Relaxed point defects in CdCO3 (R-3c)

Each is one defect in a periodic cell, named by the atoms that it adds and removes. Nearby atoms may have rearranged, and its site needn't be the most stable one. Unless it was free, the lattice is the bulk crystal's, which may come from another functional.

One O vacancy (C16Cd16O47, charge +2), loosely relaxed in r2SCAN:
79
Lattice="-4.9438 -8.563 0 -9.8876 0 0 -4.9438 -2.8543 -10.8626" pbc="T T T"
Cd -4.951 -2.853 -10.815
O -9.17 -6.78 -9.613
O -11.174 -5.811 -9.603
C -9.895 -5.717 -9.627
O -9.335 -4.562 -9.616
O -16.737 -8.895 -9.459
O -14.178 -6.847 -9.5
C -14.823 -5.73 -9.481
O -6.227 -5.733 -9.462
O -14.177 -4.611 -9.479
O -13.616 -10.057 -9.447
C -17.318 -10.038 -9.363
C -12.334 -10.006 -9.383
O -11.72 -8.874 -9.443
O -11.674 -2.562 -9.403
O -8.716 -10.128 -9.204
O -6.687 -2.533 -9.243
Cd -9.84 -8.397 -8.263
Cd -12.264 -4.411 -8.275
Cd -7.598 -4.365 -8.279
Cd -14.843 -8.58 -8.171
O -5.192 -3.955 -6.973
O -8.073 -8.267 -6.761
C -12.365 -7.119 -6.798
O -11.077 -7.11 -6.836
C -7.416 -7.148 -6.775
O -13.023 -5.999 -6.81
O -8.068 -6.032 -6.83
O -10.53 -3.978 -6.839
C -9.886 -2.859 -6.789
O -8.59 -2.858 -6.791
C -5.321 -2.809 -6.809
O -15.471 -10.299 -6.733
O -13.017 -8.233 -6.744
O -16.016 -7.156 -6.738
O -10.402 -10.225 -6.646
Cd -9.892 -5.697 -5.403
Cd -12.559 -9.908 -5.288
Cd -7.309 -9.864 -5.299
Cd -14.787 -5.861 -5.313
O -6.683 -3.194 -4.36
O -3.767 -4.172 -4.306
C -7.39 -4.275 -4.202
C -12.366 -4.247 -4.186
O -11.673 -3.156 -4.167
O -4.31 -1.125 -4.157
C -9.887 -8.557 -4.113
O -11.177 -8.546 -4.095
O -9.231 -7.449 -4.091
O -11.772 -5.386 -4.106
O -6.782 -5.413 -4.143
O -8.671 -4.22 -4.119
O -6.238 -8.453 -3.964
O -14.121 -7.486 -3.962
O -9.345 -1.142 -3.955
C -14.846 -8.546 -3.944
Cd -4.958 -2.856 -2.763
Cd -7.439 -7.085 -2.652
Cd -9.918 -2.891 -2.662
Cd -12.318 -7.139 -2.649
C -9.898 -5.709 -1.354
O -8.614 -5.708 -1.359
C -4.952 -5.713 -1.353
O -10.543 -4.596 -1.364
O -5.605 -4.601 -1.443
O -8.042 -2.556 -1.401
O -3.112 -2.545 -1.426
C -7.41 -1.433 -1.365
O -6.119 -1.421 -1.417
C -2.473 -1.426 -1.353
O -12.994 -8.877 -1.283
O -8.055 -8.867 -1.33
O -10.541 -6.82 -1.339
O -5.606 -6.823 -1.269
O -13.551 -5.715 -1.349
O -11.07 -1.434 -1.3
Cd -12.321 -4.28 -0.054
Cd -7.433 -4.331 -0.062
Cd -9.921 -8.529 -0.049

One O vacancy (C16Cd16O47, charge +1, atomic moments summing to 0.6 μB), loosely relaxed in r2SCAN:
79
Lattice="-4.9438 -8.563 0 -9.8876 0 0 -4.9438 -2.8543 -10.8626" pbc="T T T"
Cd -4.953 -2.853 -10.843
O -11.152 -5.751 -9.563
C -9.865 -5.711 -9.553
O -13.644 -10.013 -9.479
C -12.356 -9.992 -9.459
O -16.692 -8.889 -9.494
O -11.729 -8.864 -9.481
O -14.172 -6.831 -9.502
O -9.192 -6.811 -9.548
C -14.818 -5.715 -9.497
O -6.219 -5.712 -9.484
O -14.171 -4.595 -9.508
O -9.253 -4.579 -9.531
O -8.708 -10.064 -9.361
C -17.307 -10.018 -9.436
O -11.69 -2.561 -9.438
O -6.741 -2.534 -9.414
Cd -14.84 -8.568 -8.152
Cd -9.885 -8.49 -8.184
Cd -12.324 -4.364 -8.223
Cd -7.442 -4.301 -8.155
O -5.381 -3.957 -6.876
O -15.517 -10.302 -6.764
O -8.078 -8.269 -6.769
O -13.022 -8.224 -6.761
O -16.023 -7.156 -6.766
C -7.424 -7.15 -6.78
C -12.373 -7.11 -6.796
O -11.085 -7.105 -6.821
O -13.025 -5.989 -6.804
O -8.069 -6.031 -6.809
O -10.576 -3.973 -6.813
C -9.925 -2.858 -6.79
O -8.632 -2.857 -6.791
C -4.955 -2.801 -6.753
O -10.472 -10.266 -6.727
Cd -12.433 -9.958 -5.397
Cd -7.397 -9.931 -5.369
Cd -14.83 -5.772 -5.391
Cd -9.892 -5.705 -5.423
O -3.765 -4.23 -4.173
O -6.743 -3.181 -4.184
O -11.176 -8.561 -4.082
C -9.887 -8.56 -4.085
O -9.241 -7.446 -4.083
O -11.743 -5.398 -4.082
O -6.786 -5.413 -4.108
C -12.363 -4.27 -4.127
O -8.701 -4.261 -4.09
C -7.414 -4.284 -4.124
O -11.698 -3.161 -4.14
O -4.299 -1.121 -4.086
C -14.838 -8.56 -4.024
O -6.237 -8.527 -4.028
O -14.167 -7.46 -4.024
O -9.281 -1.132 -4.034
Cd -12.343 -7.146 -2.689
Cd -7.425 -7.122 -2.696
Cd -9.901 -2.873 -2.7
Cd -4.963 -2.855 -2.735
O -13.546 -5.716 -1.351
C -9.89 -5.715 -1.357
O -8.602 -5.715 -1.361
C -4.948 -5.714 -1.356
O -10.533 -4.597 -1.364
O -5.594 -4.596 -1.397
O -8.05 -2.548 -1.38
O -3.115 -2.547 -1.387
C -7.413 -1.427 -1.357
O -6.123 -1.421 -1.374
C -2.47 -1.43 -1.356
O -13.005 -8.873 -1.319
O -8.055 -8.873 -1.338
O -10.534 -6.83 -1.346
O -5.597 -6.828 -1.319
O -11.067 -1.435 -1.34
Cd -9.897 -8.554 -0.01
Cd -12.328 -4.279 -0.024
Cd -7.422 -4.299 -0.036

One Cd vacancy (C16Cd15O48, charge -2), loosely relaxed in r2SCAN:
79
Lattice="-4.9438 -8.563 0 -9.8876 0 0 -4.9438 -2.8543 -10.8626" pbc="T T T"
O -13.651 -9.965 -9.559
O -16.634 -8.89 -9.565
O -14.214 -6.843 -9.566
O -11.755 -8.798 -9.483
O -6.287 -5.779 -9.478
C -9.888 -5.708 -9.454
O -9.258 -4.584 -9.456
O -11.631 -2.555 -9.485
C -17.277 -10.018 -9.446
C -12.352 -9.959 -9.444
O -9.229 -6.817 -9.449
C -14.871 -5.721 -9.445
O -11.176 -5.727 -9.449
O -8.633 -10.073 -9.275
O -14.294 -4.617 -9.279
O -6.739 -2.447 -9.278
Cd -14.834 -8.564 -8.196
Cd -9.913 -8.627 -8.19
Cd -7.353 -4.268 -8.194
Cd -12.406 -4.235 -8.194
O -15.488 -10.301 -6.822
O -12.999 -8.265 -6.818
O -8.067 -8.226 -6.782
O -11.057 -7.168 -6.776
O -16.01 -7.128 -6.822
C -12.347 -7.149 -6.794
C -7.415 -7.117 -6.793
O -12.984 -6.03 -6.786
O -8.043 -5.988 -6.776
O -10.566 -3.971 -6.777
C -9.906 -2.863 -6.796
O -8.619 -2.872 -6.788
O -10.477 -10.271 -6.668
O -5.649 -3.939 -6.665
O -13.55 -2.927 -6.67
C -4.948 -2.857 -6.677
Cd -9.887 -5.71 -5.432
Cd -4.945 -5.71 -5.429
Cd -7.415 -1.427 -5.434
Cd -2.473 -1.428 -5.43
C -14.83 -8.562 -4.187
O -6.229 -8.495 -4.194
O -14.129 -7.48 -4.199
O -9.303 -1.149 -4.197
C -9.871 -8.558 -4.068
O -11.158 -8.548 -4.075
O -9.212 -7.449 -4.086
O -11.735 -5.431 -4.089
O -6.795 -5.391 -4.077
C -12.364 -4.303 -4.07
O -8.72 -4.252 -4.088
C -7.429 -4.271 -4.071
O -11.713 -3.193 -4.082
O -3.768 -4.293 -4.041
O -6.778 -3.154 -4.045
O -4.289 -1.12 -4.041
Cd -12.423 -7.151 -2.669
Cd -7.374 -7.184 -2.668
Cd -4.944 -2.854 -2.668
Cd -9.866 -2.792 -2.669
O -13.038 -8.975 -1.588
O -5.483 -6.803 -1.584
O -11.145 -1.349 -1.586
O -8.15 -8.864 -1.378
O -10.519 -6.836 -1.406
C -9.89 -5.712 -1.408
O -8.601 -5.694 -1.414
C -4.907 -5.699 -1.417
O -13.491 -5.641 -1.383
O -10.549 -4.603 -1.414
O -8.022 -2.623 -1.379
C -7.425 -1.463 -1.419
C -2.501 -1.4 -1.416
O -5.564 -4.577 -1.296
O -3.142 -2.53 -1.297
O -6.125 -1.454 -1.303
Cd -12.358 -4.282 -0.002
Cd -7.415 -4.284 -0.002
Cd -4.943 0 -0.001

One Cd vacancy (C16Cd15O48, charge -1, atomic moments summing to 0.9 μB), loosely relaxed in r2SCAN:
79
Lattice="-4.9438 -8.563 0 -9.8876 0 0 -4.9438 -2.8543 -10.8626" pbc="T T T"
Cd -7.421 -7.137 -10.86
Cd -9.889 -2.859 -10.861
O -13.658 -9.955 -9.576
O -16.625 -8.895 -9.571
O -14.225 -6.845 -9.569
C -17.284 -10.015 -9.462
C -12.358 -9.967 -9.457
O -11.749 -8.815 -9.489
O -9.238 -6.82 -9.464
C -14.869 -5.721 -9.459
O -11.181 -5.721 -9.469
C -9.891 -5.709 -9.464
O -6.284 -5.743 -9.514
O -9.263 -4.583 -9.456
O -11.658 -2.56 -9.497
O -8.643 -10.042 -9.315
O -14.281 -4.623 -9.285
O -6.762 -2.466 -9.303
Cd -14.83 -8.566 -8.171
Cd -9.914 -8.609 -8.164
Cd -7.371 -4.279 -8.166
Cd -12.39 -4.249 -8.165
O -15.501 -10.304 -6.834
O -12.994 -8.272 -6.828
O -8.058 -8.234 -6.795
C -12.353 -7.15 -6.8
O -11.063 -7.157 -6.785
O -16.009 -7.118 -6.838
C -7.413 -7.121 -6.804
O -12.995 -6.035 -6.793
O -8.05 -5.998 -6.783
O -10.563 -3.972 -6.785
C -9.908 -2.859 -6.802
O -8.622 -2.863 -6.792
O -10.486 -10.275 -6.683
O -5.644 -3.945 -6.679
O -13.552 -2.918 -6.687
C -4.951 -2.858 -6.694
Cd -7.414 -9.987 -5.428
Cd -14.831 -5.717 -5.428
Cd -9.889 -5.709 -5.432
Cd -7.422 -1.427 -5.428
C -14.827 -8.561 -4.17
O -6.227 -8.502 -4.176
O -14.134 -7.475 -4.184
O -9.293 -1.145 -4.18
O -11.154 -8.558 -4.072
C -9.868 -8.56 -4.062
O -9.216 -7.446 -4.079
O -11.727 -5.423 -4.079
O -6.782 -5.385 -4.07
C -12.363 -4.299 -4.06
O -8.715 -4.263 -4.078
C -7.425 -4.27 -4.063
O -11.72 -3.185 -4.067
O -3.767 -4.302 -4.025
O -6.784 -3.148 -4.036
O -4.277 -1.117 -4.03
Cd -7.38 -7.175 -2.704
Cd -12.414 -7.144 -2.703
Cd -4.951 -2.856 -2.688
Cd -9.861 -2.806 -2.703
O -13.016 -8.955 -1.561
O -5.495 -6.797 -1.577
O -11.135 -1.378 -1.547
O -8.12 -8.86 -1.367
O -10.514 -6.836 -1.407
C -9.885 -5.71 -1.399
O -8.595 -5.698 -1.393
C -4.908 -5.698 -1.403
O -10.539 -4.6 -1.399
O -8.028 -2.605 -1.374
C -7.42 -1.453 -1.405
C -2.494 -1.405 -1.401
O -13.494 -5.677 -1.349
O -5.553 -4.574 -1.294
O -3.152 -2.525 -1.292
O -6.12 -1.465 -1.287
Cd -7.415 -4.28 0

One C vacancy (C15Cd16O48, charge -4), loosely relaxed in r2SCAN:
79
Lattice="-4.9438 -8.563 0 -9.8876 0 0 -4.9438 -2.8543 -10.8626" pbc="T T T"
Cd -19.671 -11.391 -10.857
Cd -12.391 -7.056 -10.778
Cd -10.042 -2.896 -10.665
Cd -17.395 -7.508 -10.645
O -8.729 -9.706 -9.916
O -14.219 -4.831 -9.939
O -12.042 -2.79 -9.818
C -14.921 -5.875 -9.69
O -11.713 -8.888 -9.579
O -6.314 -5.834 -9.628
O -13.636 -10.022 -9.482
C -12.353 -10.003 -9.535
O -14.29 -6.998 -9.525
O -6.735 -2.546 -9.519
O -16.52 -9.125 -9.368
O -9.313 -6.889 -9.37
O -11.186 -5.658 -9.442
C -9.892 -5.728 -9.392
O -9.186 -4.649 -9.384
C -17.443 -10.17 -9.248
Cd -9.855 -8.94 -8.058
Cd -12.874 -4.165 -8.076
Cd -14.871 -8.658 -8.002
Cd -7.047 -4.225 -8.017
O -17.804 -10.46 -7.942
O -5.042 -4.317 -7.232
O -12.907 -8.296 -6.899
C -12.249 -7.18 -6.819
O -10.966 -7.207 -6.812
O -16.02 -7.179 -6.73
O -12.873 -6.067 -6.729
O -7.915 -5.834 -6.657
O -10.591 -3.947 -6.727
C -9.885 -2.866 -6.671
O -8.582 -2.917 -6.746
C -7.407 -7.034 -6.638
O -8.187 -8.018 -6.497
O -10.469 -1.735 -6.531
O -10.149 -10.053 -6.255
Cd -3.055 -1.595 -5.712
Cd -9.882 -5.714 -5.524
Cd -4.985 -5.584 -5.545
Cd -7.191 -1.47 -5.516
O -14.181 -7.401 -4.206
O -11.798 -3.035 -4.186
O -14.077 -9.636 -4.138
C -14.791 -8.552 -4.125
C -12.382 -4.186 -4.104
O -3.785 -4.22 -4.092
O -16.063 -8.618 -4.009
O -6.791 -5.439 -3.982
O -11.693 -5.27 -4.043
O -8.732 -4.316 -4.013
C -7.441 -4.323 -3.991
O -6.79 -3.211 -3.998
O -11.169 -8.536 -3.911
C -9.89 -8.451 -3.861
O -9.323 -7.289 -3.948
O -9.141 -9.479 -3.673
Cd -9.969 -2.771 -2.791
Cd -7.445 -7.262 -2.677
Cd -12.409 -7.083 -2.747
Cd -4.939 -2.822 -2.675
O -13.1 -8.951 -1.595
O -3.709 -5.568 -1.576
O -5.57 -6.804 -1.454
C -4.991 -5.658 -1.451
O -8.065 -2.611 -1.493
C -7.465 -1.467 -1.479
O -10.548 -6.83 -1.351
O -6.183 -1.429 -1.363
O -1.219 -1.378 -1.36
C -9.911 -5.705 -1.347
O -8.619 -5.7 -1.334
O -10.576 -4.595 -1.347
O -5.67 -4.567 -1.343
O -3.105 -2.582 -1.286
C -2.51 -1.445 -1.251
O -3.172 -0.336 -1.138

One C vacancy (C15Cd16O48, charge -3, atomic moments summing to 0.9 μB), loosely relaxed in r2SCAN:
79
Lattice="-4.9438 -8.563 0 -9.8876 0 0 -4.9438 -2.8543 -10.8626" pbc="T T T"
Cd -12.362 -7.082 -10.773
Cd -17.386 -7.487 -10.673
Cd -10.019 -2.896 -10.695
O -8.717 -9.725 -9.919
O -14.218 -4.779 -9.789
O -11.984 -2.762 -9.777
C -14.902 -5.856 -9.631
O -6.298 -5.83 -9.569
O -13.636 -10.021 -9.478
C -12.353 -9.999 -9.508
O -11.715 -8.879 -9.509
O -14.267 -6.979 -9.531
O -6.732 -2.539 -9.515
O -9.295 -6.887 -9.355
O -11.171 -5.659 -9.43
C -9.879 -5.729 -9.384
O -9.174 -4.646 -9.388
O -16.548 -9.079 -9.337
C -17.433 -10.151 -9.237
Cd -9.834 -8.936 -8.075
Cd -7.113 -4.228 -8.057
Cd -12.766 -4.142 -8.068
Cd -14.873 -8.638 -8.019
O -17.825 -10.446 -7.92
O -5.109 -4.055 -7.09
O -12.96 -8.31 -6.843
C -12.303 -7.193 -6.818
O -11.019 -7.228 -6.774
O -12.943 -6.074 -6.817
O -16.046 -7.126 -6.747
C -7.439 -7.016 -6.657
O -7.972 -5.833 -6.685
O -10.612 -3.941 -6.732
C -9.894 -2.869 -6.675
O -8.597 -2.931 -6.747
O -8.198 -8.027 -6.513
O -10.461 -1.727 -6.528
O -5.243 -1.721 -6.345
Cd -2.84 -1.538 -5.692
Cd -9.903 -5.71 -5.505
Cd -5.004 -5.562 -5.528
Cd -7.255 -1.498 -5.5
O -14.204 -7.403 -4.209
O -11.767 -3.069 -4.165
O -14.101 -9.636 -4.114
O -16.094 -8.618 -4.06
C -14.813 -8.553 -4.136
O -11.714 -5.308 -4.073
C -12.377 -4.207 -4.113
O -3.78 -4.214 -4.118
O -11.159 -8.557 -4.008
O -9.308 -7.322 -3.96
O -6.8 -5.432 -4.007
O -8.74 -4.309 -4.013
C -7.45 -4.315 -3.996
O -6.799 -3.203 -3.985
C -9.877 -8.483 -3.939
O -9.144 -9.536 -3.825
Cd -12.394 -7.115 -2.762
Cd -7.438 -7.242 -2.677
Cd -9.95 -2.788 -2.746
Cd -4.918 -2.828 -2.679
O -13.082 -8.944 -1.577
O -13.585 -5.588 -1.591
C -4.979 -5.668 -1.457
C -7.45 -1.463 -1.46
O -10.545 -6.836 -1.364
O -5.569 -6.809 -1.448
O -8.064 -2.599 -1.423
O -6.165 -1.425 -1.392
C -9.908 -5.712 -1.348
O -8.615 -5.704 -1.334
O -10.574 -4.601 -1.342
O -5.653 -4.572 -1.348
O -3.092 -2.597 -1.289
C -2.501 -1.457 -1.265
O -1.208 -1.389 -1.337
O -3.176 -0.352 -1.197
Cd -14.727 -8.539 0.001

One C vacancy (C15Cd16O48, charge -5, atomic moments summing to 0.6 μB), loosely relaxed in r2SCAN:
79
Lattice="-4.9438 -8.563 0 -9.8876 0 0 -4.9438 -2.8543 -10.8626" pbc="T T T"
Cd -19.663 -11.389 -10.841
Cd -12.386 -7.056 -10.758
Cd -17.393 -7.462 -10.684
Cd -10.039 -2.887 -10.655
O -8.685 -9.661 -10.042
O -14.181 -4.827 -9.938
O -12.034 -2.772 -9.814
C -14.901 -5.86 -9.69
C -12.347 -9.997 -9.562
O -11.692 -8.889 -9.598
O -6.293 -5.805 -9.633
O -6.746 -2.549 -9.561
O -13.629 -9.999 -9.499
O -16.478 -9.098 -9.464
O -14.282 -6.99 -9.516
O -11.165 -5.639 -9.469
O -9.295 -6.876 -9.37
C -9.876 -5.715 -9.404
O -9.165 -4.638 -9.39
C -17.435 -10.113 -9.322
Cd -9.848 -8.923 -8.078
O -17.839 -10.314 -8.021
Cd -14.904 -8.659 -8.003
Cd -7.038 -4.198 -7.992
Cd -12.878 -4.069 -8.003
O -5.04 -4.315 -7.24
O -12.928 -8.302 -6.925
C -12.262 -7.19 -6.826
O -10.976 -7.224 -6.846
O -16.035 -7.189 -6.709
O -12.868 -6.076 -6.69
O -10.64 -3.955 -6.738
C -9.935 -2.871 -6.678
O -8.635 -2.927 -6.747
C -7.423 -7.038 -6.6
O -7.922 -5.832 -6.642
O -10.521 -1.741 -6.536
O -8.206 -8.012 -6.421
O -10.187 -10.079 -6.303
Cd -3.111 -1.683 -5.739
Cd -9.905 -5.725 -5.54
Cd -4.974 -5.575 -5.547
Cd -7.209 -1.492 -5.543
O -14.18 -7.415 -4.197
C -14.784 -8.566 -4.104
O -11.788 -3.07 -4.073
O -9.123 -1.086 -4.133
O -16.051 -8.642 -3.965
O -6.772 -5.447 -3.963
O -11.677 -5.309 -4.022
O -8.727 -4.346 -3.995
C -7.436 -4.338 -3.97
O -3.77 -4.264 -4.047
C -12.366 -4.221 -4.034
O -6.799 -3.218 -3.977
O -11.18 -8.558 -3.915
O -9.351 -7.283 -3.92
C -9.903 -8.454 -3.84
O -9.142 -9.472 -3.655
Cd -9.947 -2.779 -2.783
Cd -7.452 -7.271 -2.691
Cd -12.406 -7.098 -2.743
Cd -4.923 -2.826 -2.697
O -13.095 -8.963 -1.593
O -3.716 -5.557 -1.615
O -5.57 -6.802 -1.466
C -4.993 -5.655 -1.467
O -8.051 -2.62 -1.486
C -7.453 -1.474 -1.477
O -10.536 -6.839 -1.361
O -6.171 -1.431 -1.368
C -9.9 -5.715 -1.346
O -8.607 -5.71 -1.322
O -10.56 -4.603 -1.349
O -5.671 -4.563 -1.339
O -3.112 -2.588 -1.252
O -1.218 -1.395 -1.335
C -2.507 -1.452 -1.234
O -3.17 -0.342 -1.142

One interstitial O atom (C16Cd16O49, charge -2), loosely relaxed in r2SCAN:
81
Lattice="-4.9438 -8.563 0 -9.8876 0 0 -4.9438 -2.8543 -10.8626" pbc="T T T"
Cd -12.328 -7.124 -10.839
Cd -7.482 -7.122 -10.836
Cd -9.875 -2.913 -10.845
O -8.674 -9.873 -9.787
O -14.151 -4.655 -9.713
O -16.684 -11.083 -9.62
C -17.29 -9.946 -9.629
C -14.83 -5.741 -9.587
O -6.229 -5.71 -9.56
O -6.8 -2.556 -9.609
O -13.658 -9.987 -9.474
C -12.368 -9.994 -9.539
O -11.703 -8.89 -9.541
O -16.625 -8.844 -9.492
O -14.195 -6.865 -9.497
O -9.297 -6.857 -9.415
O -11.194 -5.664 -9.441
C -9.901 -5.717 -9.413
O -9.22 -4.617 -9.409
Cd -9.832 -8.8 -8.094
Cd -14.85 -8.565 -8.084
Cd -12.515 -4.214 -8.15
Cd -7.31 -4.198 -8.094
O -3.733 -2.5 -7.363
O -5.399 -4.093 -7.039
O -5.84 -1.833 -6.9
O -15.54 -10.289 -6.752
O -13.019 -8.242 -6.777
O -11.052 -7.199 -6.837
C -12.338 -7.147 -6.789
O -8.024 -5.974 -6.781
O -10.637 -3.953 -6.781
C -9.962 -2.851 -6.766
O -8.677 -2.873 -6.757
O -8.064 -8.208 -6.7
O -15.997 -7.111 -6.749
C -7.396 -7.107 -6.743
O -12.944 -6.008 -6.742
C -4.887 -2.842 -6.632
Cd -9.895 -5.71 -5.562
Cd -2.673 -1.601 -5.465
Cd -4.92 -5.502 -5.416
Cd -7.36 -1.433 -5.415
O -4.543 -2.911 -5.311
C -14.875 -8.57 -4.143
O -6.273 -8.632 -4.136
O -14.267 -7.43 -4.132
O -9.237 -1.103 -4.125
O -11.12 -8.561 -4.016
O -9.29 -7.266 -4.027
O -11.553 -5.482 -4.039
O -6.774 -5.337 -4.029
O -8.789 -4.362 -4.048
C -7.505 -4.273 -3.99
O -11.762 -3.25 -3.984
C -9.839 -8.431 -3.907
C -12.284 -4.425 -3.889
O -6.97 -3.112 -3.873
O -9.077 -9.422 -3.649
O -13.521 -4.601 -3.619
Cd -4.916 -2.852 -2.921
Cd -7.416 -7.161 -2.762
Cd -12.416 -7.144 -2.743
Cd -9.881 -2.846 -2.741
O -13.003 -8.918 -1.442
O -5.602 -6.815 -1.419
C -7.41 -1.472 -1.379
O -11.068 -1.439 -1.403
O -10.549 -6.838 -1.33
O -13.539 -5.764 -1.275
C -9.9 -5.721 -1.333
O -8.608 -5.723 -1.333
C -4.935 -5.707 -1.344
O -10.546 -4.601 -1.336
O -5.541 -4.572 -1.331
O -8.075 -2.578 -1.342
O -3.162 -2.485 -1.298
O -6.125 -1.49 -1.349
C -2.471 -1.402 -1.312
O -7.991 -8.814 -1.225
Cd -14.829 -8.562 -0.045

One interstitial O atom (C16Cd16O49, charge -1, atomic moments summing to 0.9 μB), loosely relaxed in r2SCAN:
81
Lattice="-4.9438 -8.563 0 -9.8876 0 0 -4.9438 -2.8543 -10.8626" pbc="T T T"
Cd -9.876 -2.881 -10.853
Cd -7.442 -7.131 -10.843
O -8.697 -9.937 -9.651
O -14.152 -4.64 -9.662
C -17.3 -9.973 -9.572
C -14.827 -5.733 -9.564
O -6.806 -2.556 -9.596
O -11.729 -2.536 -9.578
O -13.668 -9.99 -9.475
C -12.378 -9.996 -9.535
O -16.648 -8.862 -9.489
O -11.721 -8.886 -9.538
O -14.189 -6.856 -9.49
O -11.181 -5.722 -9.488
O -6.225 -5.71 -9.545
O -9.253 -6.851 -9.433
C -9.889 -5.73 -9.45
O -9.247 -4.611 -9.437
Cd -12.409 -4.297 -8.201
Cd -9.892 -8.677 -8.116
Cd -14.849 -8.566 -8.109
Cd -7.377 -4.233 -8.135
O -13.612 -2.622 -7.345
O -5.528 -4.063 -6.972
O -10.744 -10.356 -6.917
O -15.547 -10.288 -6.755
O -13.03 -8.217 -6.771
O -16.023 -7.141 -6.757
C -12.361 -7.116 -6.78
O -11.075 -7.145 -6.816
C -7.422 -7.131 -6.751
O -8.053 -6.004 -6.78
O -10.622 -3.956 -6.772
O -8.675 -2.855 -6.775
C -9.959 -2.846 -6.769
O -8.09 -8.238 -6.714
O -12.982 -5.981 -6.747
C -4.955 -2.85 -6.696
Cd -9.889 -5.689 -5.491
Cd -12.336 -9.968 -5.438
Cd -4.94 -5.578 -5.43
O -4.391 -2.882 -5.439
Cd -2.575 -1.493 -5.406
C -14.855 -8.564 -4.118
O -6.257 -8.596 -4.103
O -14.234 -7.434 -4.117
O -8.716 -4.287 -4.062
O -9.242 -1.109 -4.115
O -11.143 -8.556 -4.031
O -9.282 -7.307 -4.023
O -11.591 -5.455 -4.022
O -6.756 -5.362 -4.047
C -7.429 -4.261 -4.043
O -11.781 -3.224 -3.988
O -6.811 -3.129 -4.017
C -9.861 -8.46 -3.927
C -12.32 -4.394 -3.896
O -9.122 -9.484 -3.711
O -13.567 -4.558 -3.651
Cd -4.905 -2.855 -2.775
Cd -12.405 -7.14 -2.725
Cd -7.42 -7.147 -2.737
Cd -9.893 -2.85 -2.737
O -13.008 -8.912 -1.415
O -5.602 -6.828 -1.396
O -8.057 -2.58 -1.386
C -7.411 -1.462 -1.38
O -11.064 -1.433 -1.394
O -8.007 -8.827 -1.253
O -10.554 -6.83 -1.334
C -9.903 -5.717 -1.344
O -8.611 -5.723 -1.347
C -4.935 -5.723 -1.32
O -10.542 -4.594 -1.347
O -5.545 -4.588 -1.313
O -3.144 -2.497 -1.276
O -6.124 -1.467 -1.339
C -2.465 -1.405 -1.31
O -13.538 -5.779 -1.24
Cd -14.837 -8.565 -0.031
Cd -7.415 -4.29 -0.004

One interstitial Cd atom (C16Cd17O48, charge +2), loosely relaxed in r2SCAN:
81
Lattice="-4.9438 -8.563 0 -9.8876 0 0 -4.9438 -2.8543 -10.8626" pbc="T T T"
Cd -14.8 -11.264 -10.804
Cd -17.182 -7.24 -10.802
Cd -12.506 -7.188 -10.802
Cd -4.943 -2.854 -10.822
O -11.656 -8.884 -9.557
O -9.231 -6.824 -9.566
O -11.177 -5.719 -9.561
O -9.247 -4.586 -9.575
O -11.751 -2.594 -9.557
C -17.317 -10.03 -9.508
O -13.607 -9.955 -9.473
C -12.318 -9.986 -9.505
O -8.713 -9.994 -9.498
O -16.64 -8.931 -9.481
O -14.239 -6.809 -9.477
C -14.858 -5.676 -9.502
C -9.885 -5.709 -9.526
O -6.257 -5.656 -9.548
O -14.193 -4.577 -9.488
O -6.757 -2.552 -9.493
Cd -14.831 -8.566 -8.176
Cd -9.889 -8.564 -8.177
Cd -12.36 -4.281 -8.175
Cd -7.412 -4.282 -8.172
O -15.414 -10.318 -6.857
O -13.027 -8.187 -6.854
O -16.058 -7.181 -6.861
O -11.063 -7.129 -6.856
O -8.074 -6.015 -6.851
O -10.528 -3.987 -6.854
O -10.551 -10.301 -6.787
O -8.125 -8.245 -6.784
C -12.346 -7.091 -6.835
C -7.46 -7.145 -6.836
O -12.965 -5.962 -6.783
O -5.58 -3.975 -6.762
C -9.857 -2.892 -6.836
O -8.571 -2.918 -6.784
O -13.542 -2.832 -6.8
C -4.945 -2.849 -6.826
Cd -17.157 -9.941 -5.541
Cd -12.484 -9.887 -5.543
Cd -14.859 -5.865 -5.539
Cd -9.891 -5.713 -5.519
O -11.792 -3.196 -4.153
Cd -4.96 -2.867 -4.186
O -9.051 -9.52 -4.095
C -14.835 -8.562 -4.1
O -11.116 -8.621 -4.145
C -9.847 -8.478 -4.098
O -6.236 -8.518 -4.115
O -14.154 -7.468 -4.114
O -6.756 -5.313 -4.144
O -13.602 -4.535 -4.084
C -12.304 -4.366 -4.098
C -7.526 -4.292 -4.089
O -7.035 -3.078 -4.082
O -9.284 -1.137 -4.114
O -9.291 -7.331 -4.021
O -11.587 -5.422 -4.022
O -8.796 -4.399 -4.007
Cd -12.359 -7.136 -2.741
Cd -7.417 -7.136 -2.739
Cd -9.889 -2.857 -2.739
O -13.13 -8.848 -1.456
O -5.542 -6.946 -1.46
O -10.981 -1.322 -1.466
O -10.571 -6.803 -1.36
O -8.597 -5.763 -1.357
C -4.989 -5.797 -1.387
C -9.884 -5.713 -1.373
O -5.787 -4.757 -1.395
O -10.486 -4.572 -1.358
O -2.859 -2.637 -1.399
C -2.365 -1.425 -1.391
C -7.468 -1.341 -1.386
O -6.17 -1.171 -1.404
O -3.72 -5.65 -1.342
Cd -4.931 -2.852 -1.305
O -7.979 -2.512 -1.331
O -3.132 -0.401 -1.341
